Relaxed surfaces of Cs2Cd3Te4 (Ibam)

Miller indices refer to the conventional cell with roughly a = 6.7 Å, b = 13.0 Å, c = 15.4 Å. A slab's termination, or an adsorbate's site, needn't be the most stable one. Unless it was free, the lattice is the bulk crystal's, which may come from another functional.

A (123) slab (18 Cd, 12 Cs and 24 Te atoms), relaxed in PBEsol:
54
Lattice="10.6145 0 0 -3.871 18.3418 0 0 0 25.2983" pbc="T T F"
Cd -0.624 12.086 8.624
Te 2.14 12.53 8.585
Cd -1.34 16.847 8.831
Te 1.376 17.082 8.826
Cd 1.49 2.625 8.925
Te 4.08 3.631 8.93
Te 3.353 8.157 9.035
Te 0.418 0.134 9.148
Cs 7.57 1.893 9.27
Te -0.317 4.685 9.325
Cs 6.776 6.523 9.419
Te -1.296 9.586 9.384
Cs 4.752 15.491 9.372
Cs 5.734 11.104 9.509
Te -2.129 14.226 9.493
Cd 2.216 5.725 9.798
Cd 1.464 10.045 9.938
Cd 0.875 14.502 10.098
Cd 1.459 17.52 11.609
Cd 4.417 3.617 11.729
Cd 3.672 8.037 11.876
Te 4.243 17.924 12.319
Te 7.151 4.072 12.437
Cs -0.812 7.209 12.512
Te 6.256 8.925 12.526
Te 5.399 13.463 12.522
Cs 0.13 2.568 12.593
Cs -2.692 16.463 12.705
Te 2.653 5.567 12.776
Te 1.796 10.105 12.772
Cs -1.75 11.822 12.786
Te 0.901 14.958 12.861
Te 3.809 1.107 12.979
Cd 4.38 10.993 13.422
Cd 3.635 15.413 13.569
Cd 6.593 1.511 13.689
Cd 7.178 4.528 15.201
Cd 6.588 8.985 15.361
Cd 5.836 13.306 15.5
Te -0.433 4.805 15.805
Cs 2.319 7.927 15.789
Cs 3.301 3.54 15.926
Te -1.266 9.445 15.915
Cs 1.276 12.508 15.88
Te -2.245 14.346 15.973
Cs 0.482 17.137 16.028
Te 0.89 0.554 16.15
Te 4.699 10.873 16.264
Te 3.972 15.399 16.368
Cd 6.563 16.405 16.374
Te 6.676 1.948 16.472
Cd 9.393 2.184 16.468
Te 5.912 6.501 16.713
Cd 8.676 6.944 16.674

A (001) slab (12 Cd, 8 Cs and 16 Te atoms), relaxed in PBEsol:
36
Lattice="6.6986 0 0 0 13.1118 0 0 0 31.6732" pbc="T T F"
Cs 1.892 1.474 8.802
Cs 1.458 8.03 8.802
Te 5.229 1.731 10.324
Te 1.927 4.782 10.339
Te 4.819 8.287 10.324
Te 1.422 11.337 10.339
Cd 0.004 3.602 11.97
Cd 3.418 6.523 12.012
Cd 3.345 10.158 11.97
Cd 6.63 13.079 12.012
Cd 3.433 3.011 12.069
Cd 6.615 9.567 12.069
Te 1.515 1.7 13.638
Te 1.834 8.256 13.638
Te 4.917 4.858 13.734
Te 5.131 11.414 13.734
Cs 1.577 4.938 15.804
Cs 1.772 11.494 15.804
Cs 4.926 1.618 15.87
Cs 5.122 8.174 15.87
Te 1.567 1.698 17.939
Te 1.782 8.254 17.939
Te 4.864 4.856 18.035
Te 5.184 11.412 18.035
Cd 0.084 3.545 19.604
Cd 3.266 10.101 19.604
Cd 0.069 0.033 19.661
Cd 3.354 2.954 19.704
Cd 3.28 6.589 19.661
Cd 6.694 9.51 19.704
Te 5.277 1.774 21.334
Te 1.88 4.825 21.349
Te 4.771 8.33 21.334
Te 1.47 11.381 21.349
Cs 5.241 5.082 22.872
Cs 4.807 11.638 22.872

A (132) slab (24 Cd, 16 Cs and 32 Te atoms), relaxed in PBEsol:
72
Lattice="10.6145 0 0 -3.8248 19.1642 0 0 0 30.2634" pbc="T T F"
Te 2.395 9.435 8.203
Te 5.606 6.079 8.673
Cs 2.783 13.26 8.953
Cd 3.338 7.235 9.575
Te 3.468 17.067 9.584
Cs 5.955 9.91 9.781
Te 8.553 2.795 10.012
Cd 6.075 16.29 10.004
Te 6.312 13.593 10.281
Cd 6.094 4.091 10.394
Cs 9.008 6.692 10.578
Te -2.959 18.477 10.619
Cd 8.629 0.052 10.713
Cd 1.5 9.708 10.769
Cd -1.737 13.064 10.84
Cs 1.362 3.025 11.534
Te -1.138 10.425 11.553
Te 0.363 14.657 11.55
Te 1.906 7.004 11.991
Cs 0.794 18.451 11.972
Te 3.336 11.337 12.368
Cd 8.017 2.595 12.82
Te 5.1 3.289 12.846
Cd 0.763 12.142 13.024
Cs 3.822 15.224 13.108
Te 6.366 8.087 13.316
Cd -3.56 18.393 13.372
Cd 3.6 8.744 13.478
Te 4.322 19.108 13.664
Te 9.369 4.769 14.009
Cd 6.524 5.392 14.097
Cs 6.708 11.96 14.086
Cd -0.656 14.973 14.169
Te 2.104 0.976 14.695
Te 7.36 15.88 14.706
Cs -0.675 8.502 14.855
Cs 2.432 4.924 15.408
Te -0.347 12.45 15.568
Te 1.187 16.71 15.557
Cd -1.412 17.617 16.094
Cs 5.664 1.466 16.177
Cd 5.848 8.034 16.166
Te 3.003 8.657 16.255
Te 4.225 13.482 16.6
Cd 8.771 4.682 16.786
Te 6.006 5.339 16.948
Cd 1.493 14.197 16.891
Cd 0.994 1.284 17.24
Cs 4.725 17.366 17.155
Te 7.272 10.137 17.417
Cd 4.355 10.831 17.444
Te 9.036 2.089 17.896
Te -0.148 6.422 18.273
Cs 7.753 14.139 18.291
Te 2.896 3.001 18.711
Cs 0.395 10.401 18.73
Te -2.43 17.934 18.713
Cd 3.494 0.362 19.424
Cd 0.257 3.718 19.495
Cd 3.743 13.374 19.551
Te 0.891 14.113 19.644
Cs 3.364 6.734 19.685
Cd 6.278 9.335 19.869
Te 2.235 18.997 19.982
Te 3.819 10.631 20.252
Cd 2.472 16.3 20.259
Cs 6.417 3.516 20.482
Cd 9.033 6.191 20.688
Te 5.079 15.523 20.68
Cs 9.589 0.166 21.311
Te 6.766 7.347 21.59
Te -0.638 3.99 22.061

A (112) slab (18 Cd, 12 Cs and 24 Te atoms), relaxed in PBEsol:
54
Lattice="10.6145 0 0 4.6299 13.4527 0 0 0 30.49" pbc="T T F"
Te 6.508 7.065 8.471
Cd 7.074 9.783 8.66
Te 9.877 9.969 8.783
Cs 2.89 8.359 8.866
Te 5.071 11.411 9.424
Cd 8.914 7.436 9.652
Cd 1.485 0.427 9.849
Cs 12.192 13.036 9.964
Te 4.068 1.399 10.131
Te 10.28 2.308 10.766
Cs 6.711 4.165 11.103
Te 3.285 5.713 11.471
Cd 2.193 3.127 11.577
Cd 9.991 9.817 11.607
Te 9.405 6.992 12.308
Te 12.778 10.057 12.328
Cs 5.783 8.602 12.433
Cd 4.43 0.631 12.826
Cd 12.16 7.358 12.95
Te 8.5 11.342 13.418
Te 7.171 0.935 13.539
Cs 4.734 12.856 13.474
Cd 3.664 4.826 14.2
Cd 11.298 11.592 14.17
Te 2.673 2.219 14.378
Cs 9.774 3.757 14.466
Te 6.271 5.643 14.849
Te 12.396 6.559 15.641
Cs 8.893 8.445 16.024
Te 5.38 9.983 16.112
Cd 7.369 0.61 16.32
Cd 4.388 7.376 16.29
Te 11.496 11.267 16.951
Cs 7.948 12.798 17.016
Te 10.167 0.86 17.072
Cd 6.507 4.844 17.54
Cd 14.237 11.572 17.664
Cs 2.269 3.6 18.057
Te 5.888 2.145 18.162
Te 9.262 5.21 18.182
Cd 8.676 2.385 18.883
Cd 5.86 9.075 18.913
Te 4.767 6.489 19.019
Cs 11.955 8.037 19.387
Te 8.387 9.894 19.724
Te 3.984 10.803 20.359
Cs 11.104 12.619 20.526
Cd 6.567 11.775 20.641
Cd 9.752 4.767 20.838
Te 2.981 0.791 21.066
Cs 5.162 3.843 21.624
Te 8.79 2.233 21.707
Cd 0.978 2.419 21.83
Te 12.159 5.137 22.019

A (010) slab (12 Cd, 8 Cs and 16 Te atoms), relaxed in PBEsol with the first 16 atoms held:
36
Lattice="6.6986 0 0 0 15.2932 0 0 0 28.9327" pbc="T T F"
Cs 1.55 0 12.799
Cs 5.148 7.647 12.799
Te 4.859 2.142 12.901
Te 1.839 5.504 12.901
Te 1.839 9.789 12.901
Te 4.859 13.151 12.901
Cd 0 3.823 14.187
Cd 0 11.47 14.187
Cd 3.349 3.823 14.746
Cd 3.349 11.47 14.746
Te 1.51 2.142 16.031
Te 5.189 5.504 16.031
Te 5.189 9.789 16.031
Te 1.51 13.151 16.031
Cs 4.9 0 16.134
Cs 1.799 7.647 16.134
Cs 5.009 0 9.456
Cs 1.689 7.647 9.456
Te 1.665 2.043 9.688
Te 5.034 5.604 9.688
Te 5.034 9.689 9.688
Te 1.665 13.251 9.688
Cd 0 3.823 10.883
Cd 0 11.47 10.883
Cd 3.349 3.823 10.954
Cd 3.349 11.47 10.954
Cd 0 3.823 17.979
Cd 3.349 3.823 18.049
Cd 0 11.47 17.979
Cd 3.349 11.47 18.049
Te 5.014 2.043 19.245
Te 1.685 5.604 19.245
Te 1.685 9.689 19.245
Te 5.014 13.251 19.245
Cs 1.66 0 19.476
Cs 5.039 7.647 19.476

A (011) slab (12 Cd, 8 Cs and 16 Te atoms), relaxed in PBEsol:
36
Lattice="6.6986 0 0 3.3493 10.0723 0 0 0 36.1005" pbc="T T F"
Te 5.048 4.106 8.159
Cs 5.183 0.597 9.326
Cd 7.043 4.639 9.863
Cd 3.555 4.656 10.371
Te 8.477 6.828 10.629
Te 1.818 2.13 10.712
Cs 5.115 8.345 11.919
Cd 6.732 2.424 12.889
Te 4.946 4.594 12.916
Te 5.14 0.024 13.135
Cd 3.355 2.215 13.2
Cs 8.267 6.262 14.35
Te 1.559 2.527 15.351
Cd 6.689 0.162 15.525
Te 4.847 7.842 15.773
Cs 4.925 4.108 16.795
Cd 6.7 8.292 17.831
Te 5.192 0.334 17.92
Te 8.206 5.818 18.18
Cd 3.348 7.932 18.27
Cs 1.774 2.044 19.306
Te 5.2 8.382 20.328
Cd 6.709 5.99 20.575
Te 5.14 3.625 20.749
Cs 8.479 9.962 21.751
Cd 3.344 3.937 22.901
Te 8.257 6.128 22.966
Te 1.752 1.557 23.184
Cd 6.665 3.727 23.211
Cs 4.933 7.88 24.182
Te 4.881 4.022 25.388
Te 8.27 9.396 25.472
Cd 3.144 1.495 25.729
Cd 6.355 1.513 26.238
Cs 8.214 5.555 26.775
Te 1.651 2.046 27.942

A (110) slab (12 Cd, 8 Cs and 16 Te atoms), relaxed in PBEsol:
36
Lattice="10.6145 0 0 -0.4025 10.6069 0 0 0 27.0147" pbc="T T F"
Te 6.351 3.178 8.155
Te 2.935 6.467 8.155
Cs 9.969 10.354 8.277
Cd 5.494 0.858 9.171
Cd 0.649 5.522 9.171
Cs 6.422 6.67 9.726
Te 3.008 0.142 10.072
Te 0.028 3.012 10.072
Cd 7.84 2.678 10.449
Cd 2.379 7.935 10.449
Te 10.113 7.52 10.894
Te 7.131 10.391 10.894
Cs 3.623 3.763 11.167
Cd 9.94 4.98 12.128
Cd 4.6 10.121 12.128
Te 7.203 4.283 12.714
Te 4.007 7.361 12.714
Cs 0.446 0.463 12.957
Cs 7.652 7.948 14.057
Te 4.092 1.051 14.301
Te 0.895 4.129 14.301
Cd 8.773 3.431 14.887
Cd 3.096 8.897 14.887
Cs 4.476 4.649 15.848
Te 8.599 0.891 16.121
Te 0.565 8.627 16.121
Cd 5.719 0.476 16.566
Cd 0.259 5.733 16.566
Te 8.07 5.4 16.943
Te 5.09 8.269 16.943
Cs 1.677 1.742 17.288
Cd 7.449 2.889 17.844
Cd 2.605 7.553 17.844
Cs 8.342 8.664 18.738
Te 5.163 1.945 18.86
Te 1.748 5.233 18.86

A (112) slab (18 Cd, 12 Cs and 24 Te atoms), relaxed in PBEsol:
54
Lattice="10.6145 0 0 4.6299 13.4527 0 0 0 31.2041" pbc="T T F"
Te 4.1 1.254 8.008
Cs 6.678 3.917 9.124
Te 3.326 5.813 9.436
Cd 2.869 3.103 9.49
Cd 9.909 9.52 10.057
Te 9.305 6.872 10.166
Te 12.673 10.005 10.18
Cd 4.539 0.572 10.646
Cs 5.783 8.479 10.551
Cd 12.026 7.286 10.911
Te 7.241 0.978 11.527
Te 8.446 11.384 11.468
Cs 4.697 12.784 11.464
Cd 11.369 11.628 12.055
Te 2.584 2.183 12.205
Cd 3.589 4.823 12.167
Cs 9.729 3.938 12.719
Te 6.198 5.567 12.936
Te 12.393 6.564 13.645
Cs 8.888 8.315 13.94
Te 5.377 9.96 14.099
Cd 7.376 0.69 14.299
Cd 4.376 7.342 14.339
Te 11.473 11.325 14.851
Te 10.219 0.873 14.995
Cs 7.909 12.864 15.068
Cd 6.579 4.857 15.648
Cd 14.202 11.621 15.556
Cs 2.257 3.614 16.136
Te 5.931 2.152 16.209
Te 9.307 5.152 16.354
Cd 8.774 2.335 16.905
Cd 5.79 9.136 16.865
Te 4.789 6.518 17.105
Cs 11.892 8.163 17.264
Te 8.387 9.914 17.559
Te 3.968 10.911 18.268
Cs 11.051 12.54 18.485
Te 2.952 0.842 18.999
Cd 6.577 11.654 19.037
Cd 9.412 4.85 19.149
Te 8.909 2.047 19.677
Cs 5.469 3.694 19.741
Te 12.334 5.094 19.736
Cd 8.754 9.192 20.294
Cd 0.997 2.453 20.558
Cs 4.383 7.999 20.653
Te 8.108 6.473 21.024
Te 11.476 9.605 21.038
Cd 10.871 6.958 21.147
Cd 7.296 13.375 21.714
Te 6.84 10.665 21.768
Cs 14.103 12.56 22.08
Te 1.436 1.772 23.196
